Relaxed surfaces of Pt12Ni12Si22BAs (P1)

Miller indices refer to the conventional cell with roughly a = 8.6 Å, b = 8.6 Å, c = 9.1 Å, alpha = 97.2°, beta = 97.4°, gamma = 75.7°. A slab's termination, or an adsorbate's site, needn't be the most stable one. Unless it was free, the lattice is the bulk crystal's, which may come from another functional.

A (001) slab (2 As, 2 B, 24 Ni, 24 Pt and 44 Si atoms), relaxed in r2SCAN with the first 40 atoms held:
96
Lattice="8.6147 0 0 2.112 8.3755 0 0 0 31.1563" pbc="T T F"
Si 8.563 1.334 12.071
Si 2.186 4.005 12.098
Si 5.34 5.501 12.129
Si 7.533 8.166 12.108
Si 2.625 0.671 13.103
Si 5.725 2.197 13.115
Si 7.972 4.886 13.099
Si 2.49 6.399 13.107
Pt 3.541 2.75 13.941
Ni 7.847 2.764 13.905
Ni 4.662 6.936 13.873
Pt 8.865 6.938 13.936
Pt 0.416 0.358 14.196
Ni 4.673 0.181 14.316
Ni 1.457 4.537 14.27
Pt 5.899 4.659 14.343
B 6.825 6.606 15.022
Si 6.803 0.88 15.065
Si 1.345 2.418 15.084
Si 3.599 5.047 15.062
Si 4.018 1.753 16.075
Si 7.146 3.28 16.079
Si 9.346 5.973 16.072
As 3.911 7.453 16.077
Pt 4.898 3.849 16.924
Ni 9.265 3.862 16.9
Ni 6.077 8.034 16.881
Pt 10.248 8.042 16.944
Pt 7.156 5.641 17.041
Ni 6.109 1.438 17.244
Pt 1.855 1.464 17.264
Ni 2.816 5.596 17.27
Si 8.09 7.663 18.034
Si 8.235 2.005 18.075
Si 2.76 3.51 18.082
Si 5.01 6.146 18.081
Si 8.54 4.41 19.048
Si 3.19 0.18 19.056
Si 5.413 2.852 19.072
Si 2.153 7.052 19.087
As 3.086 0.07 6.991
Si 8.459 4.302 7.22
Si 5.303 2.835 7.293
Si 2.046 7.008 7.301
Pt 0.877 0.674 8.075
Ni 5.247 0.727 8.134
Ni 1.951 4.881 8.135
Pt 6.248 4.867 8.089
Pt 3.134 2.375 8.191
Pt 8.484 6.571 8.211
Ni 7.349 2.436 8.401
Ni 4.07 6.593 8.4
Si 6.248 7.185 8.941
Si 7.294 0.269 9.027
Si 0.915 2.947 9.021
Si 4.028 4.432 9.034
Si 4.323 1.164 10.129
Si 9.688 5.361 10.132
Si 6.598 3.774 10.163
Si 3.345 7.964 10.155
Ni 3.232 5.839 10.947
Pt 2.122 1.692 10.98
Ni 6.462 1.658 10.972
Pt 7.484 5.865 10.973
Ni 5.428 7.612 11.199
Pt 9.769 7.642 11.234
Ni 8.674 3.449 11.271
Pt 4.418 3.451 11.262
Pt 0.954 0.733 19.945
Ni 5.31 0.744 19.907
Ni 2.036 4.937 19.918
Pt 6.325 4.92 19.921
Pt 3.239 2.492 20.19
Ni 7.513 2.531 20.22
Ni 4.264 6.715 20.197
Pt 8.608 6.691 20.175
Si 7.379 0.416 21.028
Si 4.107 4.594 20.979
Si 6.417 7.232 21.011
Si 1.042 3.02 21.056
Si 6.747 3.881 22.143
Si 4.47 1.25 22.178
Si 9.818 5.42 22.189
Si 3.451 8.097 22.16
Ni 6.657 1.741 22.831
Ni 3.477 5.931 22.825
Pt 2.265 1.801 22.96
Pt 7.538 5.972 22.976
Ni 5.509 7.581 23.024
Ni 8.791 3.463 23.073
Pt 4.537 3.593 23.085
Pt 9.849 7.677 23.099
B 5.447 5.549 23.266
Si 8.712 1.327 23.935
Si 2.305 4.074 23.933
Si 7.615 8.228 23.927

A (110) slab (2 As, 2 B, 24 Ni, 24 Pt and 44 Si atoms), relaxed in r2SCAN with the first 35 atoms held:
96
Lattice="9.0824 0 0 0.023 10.6034 0 0 0 27.2514" pbc="T T F"
Si 0.904 1.049 11.176
Si 0.918 6.398 11.185
Si 2.852 9.543 11.539
Si 2.88 4.234 11.594
Pt 4.995 0.003 11.712
Pt 5.039 5.318 11.732
Ni 4.618 2.681 12.214
Ni 4.627 7.981 12.2
Si 6.795 1.798 12.323
Si 6.817 7.101 12.303
Si 8.72 3.541 12.687
Si 8.739 8.798 12.663
Ni 1.86 2.623 12.768
Ni 1.837 7.927 12.814
Pt 1.431 5.281 13.277
Pt 1.463 10.57 13.273
Si 3.59 1.063 13.427
Si 3.586 6.379 13.424
Si 5.559 4.258 13.843
Si 5.515 9.526 13.824
Pt 7.651 10.579 13.943
Pt 7.758 5.26 14.129
Ni 7.27 7.953 14.429
Ni 7.221 2.705 14.466
Si 0.37 7.111 14.548
As 0.356 1.831 14.552
Si 2.326 3.533 14.942
Si 2.331 8.782 14.949
Ni 4.481 2.632 15.033
Ni 4.514 7.917 15.055
Pt 4.056 5.297 15.531
Pt 4.108 10.591 15.543
Si 6.238 1.086 15.677
Si 6.244 6.356 15.68
Si 8.201 9.52 16.058
Si 6.848 4.271 7.306
Si 7.011 9.511 7.424
Pt 8.894 5.394 7.492
As 1.662 7.155 7.647
Pt 9.033 0.027 7.763
Si 1.476 1.956 7.926
Ni 8.376 2.744 7.923
Ni 8.629 8.075 8.145
Si 3.399 3.423 8.289
Si 3.436 8.79 8.337
Ni 5.652 2.668 8.437
Ni 5.664 7.976 8.461
Pt 5.184 5.27 8.696
Pt 5.177 10.553 8.666
Si 7.265 1.094 8.901
Si 7.309 6.415 8.915
Pt 2.273 0.027 9.395
Si 0.302 4.149 9.397
Pt 2.397 5.333 9.444
B 0.287 9.471 9.513
Si 4.143 1.725 9.985
Si 4.129 7.073 10.007
Ni 1.833 8.044 9.987
Ni 2.001 2.688 10.144
Si 6.088 3.555 10.465
Si 6.121 8.86 10.471
Ni 8.249 2.636 10.631
Ni 8.319 8.002 10.596
Pt 7.84 0.011 11.014
Pt 7.847 5.323 11.053
B 8.115 4.346 16.146
Pt 1.102 5.272 16.182
Pt 1.302 10.57 16.271
Ni 0.863 7.963 16.629
Ni 0.825 2.723 16.653
Si 2.993 1.763 16.794
Si 2.985 7.006 16.816
Ni 7.164 2.773 17.009
Ni 7.081 7.919 17.101
Si 4.94 3.565 17.248
Si 4.925 8.855 17.269
Si 8.754 1.226 17.847
Pt 6.736 5.287 17.83
Si 8.793 6.462 17.854
Pt 6.758 10.561 17.854
Si 1.794 4.226 18.318
Si 1.839 9.516 18.385
Pt 3.929 0.06 18.582
Pt 3.91 5.349 18.566
Ni 3.448 2.647 18.814
Ni 3.448 7.93 18.83
Si 5.736 1.883 18.928
Si 5.719 7.16 18.987
Ni 0.712 2.573 19.334
Si 7.612 3.383 19.276
Ni 0.719 7.854 19.335
Si 7.621 8.662 19.317
Pt 0.142 5.195 19.748
Pt 0.139 10.508 19.713
Si 2.206 1.033 19.93
Si 2.222 6.315 19.959

A (11-1) slab (2 As, 2 B, 24 Ni, 24 Pt and 44 Si atoms), relaxed in r2SCAN with the first 36 atoms held:
96
Lattice="10.6035 0 0 5.3007 10.4272 0 0 0 25.9189" pbc="T T F"
Pt 5.327 0.863 11.3
Pt 10.603 0.883 11.325
Pt 10.64 4.34 11.301
Pt 5.351 4.353 11.284
Pt 5.323 7.838 11.318
Pt 10.618 7.799 11.334
Si 1.78 2.59 12.002
Si 7.127 2.581 11.979
Si 7.137 6.098 12.005
Si 12.386 6.099 11.996
Si 7.123 9.573 12.009
Si 12.414 9.566 11.978
Si 8.828 0.882 12.938
Si 3.528 0.886 12.961
As 3.489 4.343 12.963
Si 8.812 4.343 12.958
Si 8.85 7.812 12.983
Si 14.11 7.811 12.966
Pt 10.627 9.546 13.649
Pt 5.312 9.583 13.644
Pt 5.348 2.569 13.661
Pt 10.666 2.779 13.727
Pt 10.67 5.914 13.718
Pt 5.34 6.134 13.652
Ni 2.62 2.59 14.327
Ni 7.975 2.595 14.274
Ni 7.972 6.087 14.284
Ni 13.223 6.09 14.329
Ni 7.95 9.576 14.28
Ni 13.253 9.565 14.271
Si 1.07 0.915 14.923
Si 6.406 0.86 14.944
Si 6.405 4.354 14.923
Si 6.4 7.844 14.927
Si 11.695 7.779 14.91
B 11.636 4.347 15.035
As 8.721 0.694 6.967
Si 3.382 0.73 7.582
Si 3.405 4.455 7.599
Si 8.726 4.354 7.668
Pt 10.474 2.542 7.937
Pt 5.213 9.69 7.941
Pt 5.246 2.37 8.047
Pt 5.233 5.925 7.964
Pt 10.491 6.057 7.977
Pt 10.634 9.904 8.078
Ni 2.591 2.612 8.515
Ni 7.871 2.338 8.554
Ni 7.842 9.406 8.642
Ni 7.799 6.124 8.671
Ni 13.082 6.173 8.681
Ni 13.121 9.835 8.679
Si 6.493 4.216 8.945
Si 11.672 7.951 8.941
Si 1.198 0.846 8.993
Si 11.705 4.333 8.958
Si 6.264 7.824 8.996
B 6.49 0.911 9.141
Si 4.19 2.606 10.117
Si 9.504 2.586 10.086
Si 4.194 6.12 10.07
Si 9.494 6.115 10.092
Si 9.517 9.514 10.087
Si 14.818 9.555 10.056
Ni 2.67 4.339 10.644
Ni 2.682 0.874 10.72
Ni 7.93 0.88 10.703
Ni 7.994 4.321 10.693
Ni 7.954 7.823 10.72
Ni 13.25 7.856 10.706
Si 4.227 2.639 15.93
Si 9.586 2.62 15.917
Si 4.226 6.045 15.923
Si 9.594 6.069 15.913
Si 14.783 9.547 16.059
Si 9.484 9.575 16.066
Ni 2.599 4.34 16.19
Ni 8.075 4.351 16.291
Ni 2.735 0.946 16.464
Ni 8.058 0.97 16.463
Ni 8.055 7.72 16.451
Ni 13.342 7.734 16.473
Pt 5.456 0.946 17.103
Pt 10.748 0.9 17.104
Pt 5.45 7.745 17.092
Pt 10.75 7.795 17.09
Pt 5.384 4.348 17.23
Pt 10.669 4.345 17.217
Si 12.443 9.569 17.444
Si 7.132 9.54 17.451
Si 1.868 2.73 17.746
Si 12.471 5.949 17.748
Si 7.2 2.74 17.787
Si 7.191 5.96 17.787
Si 3.406 4.336 18.575
Si 8.743 4.352 18.647

A (010) slab (2 As, 2 B, 24 Ni, 24 Pt and 44 Si atoms), relaxed in r2SCAN with the first 44 atoms held:
96
Lattice="8.6377 0 0 -1.1736 9.0062 0 0 0 30.5459" pbc="T T F"
Si 2.821 0.718 11.733
Si 7.302 2.679 11.771
Si 3.407 6.718 11.844
Si -0.763 8.69 11.886
Ni 1.319 7.481 12.319
Pt 5.615 7.515 12.289
Ni 2.184 4.814 12.68
Pt 6.502 4.759 12.713
Si 4.258 3.566 13.098
Si 5.97 0.564 13.2
Si 0.108 5.552 13.177
Si 1.851 2.568 13.292
Ni 3.904 1.345 13.717
Pt 8.198 1.395 13.654
Pt -0.725 7.598 14.076
Ni 3.582 7.673 14.071
Si 5.64 6.462 14.499
Si 7.364 3.454 14.608
Si 1.5 8.443 14.559
Si 3.244 5.429 14.689
Pt 0.969 4.246 15.079
Ni 5.292 4.221 15.124
Ni 6.115 1.547 15.422
Pt 1.873 1.534 15.499
As 8.183 0.299 15.909
Si 4.078 2.31 15.956
Si 0.119 6.306 16.023
Si 4.601 8.267 16.092
Ni 6.692 7.028 16.54
Pt 2.358 7.102 16.484
Ni 7.532 4.374 16.835
Pt 3.24 4.378 16.891
Si 0.955 3.157 17.278
Si 2.682 0.15 17.399
Si 5.466 5.193 17.371
Si 7.184 2.156 17.485
Pt 4.93 0.96 17.822
Ni 0.638 0.905 17.936
Ni 0.144 7.304 18.239
Pt 4.787 7.322 18.334
Si 2.356 6.057 18.644
Si 4.089 3.024 18.774
Si -0.052 5.025 18.836
B 6.901 7.955 18.822
As 6.189 1.089 7.265
Ni 4.105 2.196 7.321
Pt -0.245 2.542 7.441
Si 2.048 3.165 7.567
Si 2.536 9.004 7.764
Si 6.749 7.112 7.889
Pt 0.293 8.008 8.242
Ni 4.74 8.026 8.457
Pt 1.233 5.152 8.567
Ni 5.554 5.331 8.667
Si 7.513 4.153 8.874
Si 0.524 1.007 9.009
Si 3.391 6.067 8.964
Si 5.182 2.988 9.096
Ni 7.032 1.555 9.632
Pt 2.754 1.754 9.553
Ni 6.755 8.173 10.022
Pt 2.668 8.149 10.058
Si 0.321 6.871 10.28
Si 2.004 3.85 10.393
B 4.801 8.84 10.468
Si 6.546 5.907 10.566
Pt 4.214 4.631 10.91
Ni -0.087 4.606 10.973
Pt 5.094 1.796 11.308
Ni 0.756 1.926 11.308
Pt 6.342 3.767 19.228
Ni 2.019 3.821 19.255
Pt 7.245 0.877 19.582
Ni 2.874 1.124 19.593
Si 3.708 8.843 20.022
Si 0.742 1.865 20.166
Si 5.522 5.86 20.159
Si 1.289 7.913 20.271
Ni 3.404 6.584 20.546
Pt 7.704 6.736 20.579
Ni 4.263 3.992 20.859
Pt 0.012 3.984 20.999
Si 6.25 2.725 21.476
Si 2.204 4.756 21.598
Si 3.936 1.553 21.72
Si 6.925 8.793 21.669
Ni 5.907 0.425 21.91
Pt 1.605 0.748 22.071
Ni 5.581 6.864 22.241
Pt 1.349 6.812 22.35
Si 3.527 7.665 22.734
Si 7.744 5.781 22.831
Si 5.221 4.679 22.988
Si 0.765 2.707 23.112
Pt 3.136 3.265 23.125
Ni 7.275 3.615 23.227
